Relaxed surfaces of Nb5B6 (Cmmm)

Miller indices refer to the conventional cell with roughly a = 3.2 Å, b = 22.9 Å, c = 3.3 Å. A slab's termination, or an adsorbate's site, needn't be the most stable one. Unless it was free, the lattice is the bulk crystal's, which may come from another functional.

A (111) slab (30 B and 25 Nb atoms), relaxed in r2SCAN:
55
Lattice="4.5687 0 0 1.0886 11.458 0 0 0 25.7614" pbc="T T F"
B 1.013 2.268 7.498
Nb 3.286 2.944 7.55
Nb 0.994 4.72 7.72
B 3.297 5.394 7.81
B 4.464 1.071 8.218
B 5.584 10.812 8.342
Nb 2.189 0.292 8.46
B 2.202 6.444 8.808
Nb 4.482 7.119 9.041
B 4.465 9.69 9.076
Nb 2.182 8.996 9.213
B 3.374 1.985 9.698
Nb 1.084 2.728 9.787
Nb 3.369 4.499 9.954
B 1.084 5.26 10.001
B 3.375 10.554 10.493
Nb 4.556 0.011 10.633
B 2.283 0.901 10.707
B 4.577 6.17 11.209
Nb 2.289 6.929 11.269
Nb 4.577 8.76 11.437
B 2.295 9.501 11.515
B 1.188 1.739 11.974
Nb 3.467 2.476 12.048
Nb 1.185 4.289 12.209
B 3.474 5.047 12.277
B 1.198 10.332 12.775
Nb 3.48 11.231 12.881
B 0.105 0.671 12.987
B 2.398 5.956 13.484
Nb 4.686 6.715 13.553
Nb 2.405 8.527 13.713
B 4.684 9.265 13.788
B 3.577 1.502 14.246
Nb 1.294 2.243 14.324
Nb 3.582 4.074 14.492
B 1.294 4.834 14.553
B 3.589 10.103 15.054
Nb 1.316 10.993 15.128
B 2.497 0.449 15.269
B 4.787 5.743 15.761
Nb 2.502 6.505 15.807
Nb 4.787 8.276 15.974
B 2.497 9.019 16.064
Nb 3.69 2.008 16.549
B 1.406 1.313 16.686
Nb 1.389 3.884 16.72
B 3.67 4.56 16.953
Nb 3.683 10.711 17.301
B 0.287 0.191 17.419
B 1.408 9.932 17.543
B 2.574 5.609 17.952
Nb 4.877 6.284 18.041
Nb 2.585 8.059 18.211
B 4.858 8.736 18.263

A (101) slab (54 B and 45 Nb atoms), relaxed in r2SCAN:
99
Lattice="4.5687 0 0 0 22.8021 0 0 0 23.9073" pbc="T T F"
B 3.393 1.962 7.468
Nb 1.097 2.639 7.462
Nb 3.385 4.426 7.455
B 1.119 5.098 7.483
B 3.382 10.557 7.488
B 3.382 12.246 7.488
B 1.119 17.704 7.483
Nb 3.385 18.376 7.455
Nb 1.097 20.163 7.462
B 3.393 20.84 7.468
Nb 1.08 11.401 7.58
B 2.291 9.475 8.337
B 2.291 13.327 8.337
B 2.284 0.891 8.373
B 0.019 6.238 8.391
B 0.019 16.564 8.391
B 2.284 21.911 8.373
Nb 2.294 6.937 8.548
Nb 2.294 15.865 8.548
Nb 0.008 0 8.55
Nb 0.009 8.816 8.563
Nb 0.009 13.986 8.563
B 1.207 1.86 9.664
Nb 3.483 2.626 9.697
Nb 1.203 4.42 9.702
B 3.483 5.191 9.676
B 1.193 10.492 9.683
Nb 3.459 11.401 9.727
B 1.193 12.31 9.683
B 3.483 17.611 9.676
Nb 1.203 18.382 9.702
Nb 3.483 20.176 9.697
B 1.207 20.942 9.664
Nb 2.376 0 10.783
B 0.104 0.897 10.794
B 2.395 6.213 10.8
Nb 0.102 6.966 10.8
Nb 2.39 8.793 10.796
B 0.105 9.53 10.81
B 0.105 13.273 10.81
Nb 2.39 14.009 10.796
Nb 0.102 15.836 10.8
B 2.395 16.589 10.8
B 0.104 21.905 10.794
B 3.587 1.842 11.954
Nb 1.303 2.593 11.954
Nb 3.587 4.428 11.954
B 1.303 5.198 11.954
B 3.587 10.483 11.954
Nb 1.303 11.401 11.954
B 3.587 12.319 11.954
B 1.303 17.605 11.954
Nb 3.587 18.374 11.954
Nb 1.303 20.209 11.954
B 3.587 20.96 11.954
Nb 0.23 0 13.124
B 2.501 0.897 13.113
B 0.211 6.213 13.107
Nb 2.504 6.966 13.107
Nb 0.216 8.793 13.111
B 2.5 9.53 13.097
B 2.5 13.273 13.097
Nb 0.216 14.009 13.111
Nb 2.504 15.836 13.107
B 0.211 16.589 13.107
B 2.501 21.905 13.113
B 1.399 1.86 14.244
Nb 3.691 2.626 14.21
Nb 1.403 4.42 14.205
B 3.692 5.191 14.232
B 1.413 10.492 14.224
Nb 3.715 11.401 14.18
B 1.413 12.31 14.224
B 3.692 17.611 14.232
Nb 1.403 18.382 14.205
Nb 3.691 20.176 14.21
B 1.399 20.942 14.244
Nb 2.597 8.816 15.344
Nb 2.597 13.986 15.344
Nb 2.597 0 15.357
Nb 0.311 6.937 15.359
Nb 0.311 15.865 15.359
B 0.322 0.891 15.535
B 2.586 6.238 15.516
B 2.586 16.564 15.516
B 0.322 21.911 15.535
B 0.315 9.475 15.57
B 0.315 13.327 15.57
Nb 1.526 11.401 16.327
B 3.781 1.962 16.439
Nb 1.509 2.639 16.445
B 1.486 5.098 16.425
B 3.792 10.557 16.419
B 3.792 12.246 16.419
B 1.486 17.704 16.425
Nb 1.509 20.163 16.445
B 3.781 20.84 16.439
Nb 3.789 4.426 16.452
Nb 3.789 18.376 16.452

A (081) slab (30 B and 25 Nb atoms), relaxed in r2SCAN:
55
Lattice="3.1539 0 0 -1.577 17.4583 0 0 0 24.2037" pbc="T T F"
B 0 5.697 7.493
B 1.576 16.504 7.548
B 1.577 9.905 7.566
Nb -0.001 3.34 7.658
Nb 1.576 14.131 7.721
Nb 1.577 0.798 7.879
B 1.576 5.063 7.897
Nb 1.577 7.486 7.894
B 0 9.269 7.916
Nb 0 11.623 7.99
B -0.001 15.858 8.021
B 0 1.568 9.511
B 0 8.128 9.556
B 1.577 12.419 9.592
Nb 0 5.783 9.803
Nb 1.577 16.612 9.84
Nb 1.577 3.313 10.027
Nb 1.577 9.953 9.976
Nb 0 14.159 10.102
B 1.577 0.899 10.269
B 1.577 7.5 10.269
B 0 11.784 10.322
B 0 4.051 11.723
B 0 10.613 11.71
B 1.577 14.906 11.773
Nb 0 8.247 11.929
Nb 0 1.645 11.953
Nb 1.577 12.452 12.102
Nb 1.577 5.801 12.25
Nb 0 16.657 12.275
B 1.577 9.997 12.431
B 1.577 3.395 12.481
B 0 14.291 12.494
B 0 6.547 13.934
B 0 13.12 13.882
B 1.577 17.404 13.934
Nb 0 10.744 14.102
Nb 0 4.132 14.176
Nb 1.577 14.95 14.228
Nb 1.577 1.663 14.401
Nb 1.577 8.292 14.364
B 1.577 12.485 14.612
B 0 16.776 14.648
B 1.577 5.877 14.692
B 0.001 9.045 16.183
Nb 0 13.281 16.214
B 0.001 2.383 16.306
Nb 0 6.648 16.325
B 0 15.635 16.288
Nb 1.577 17.418 16.31
Nb 1.578 4.106 16.545
Nb 1.577 10.772 16.483
B 1.577 14.999 16.637
B 1.577 1.748 16.711
B 1.578 8.4 16.656
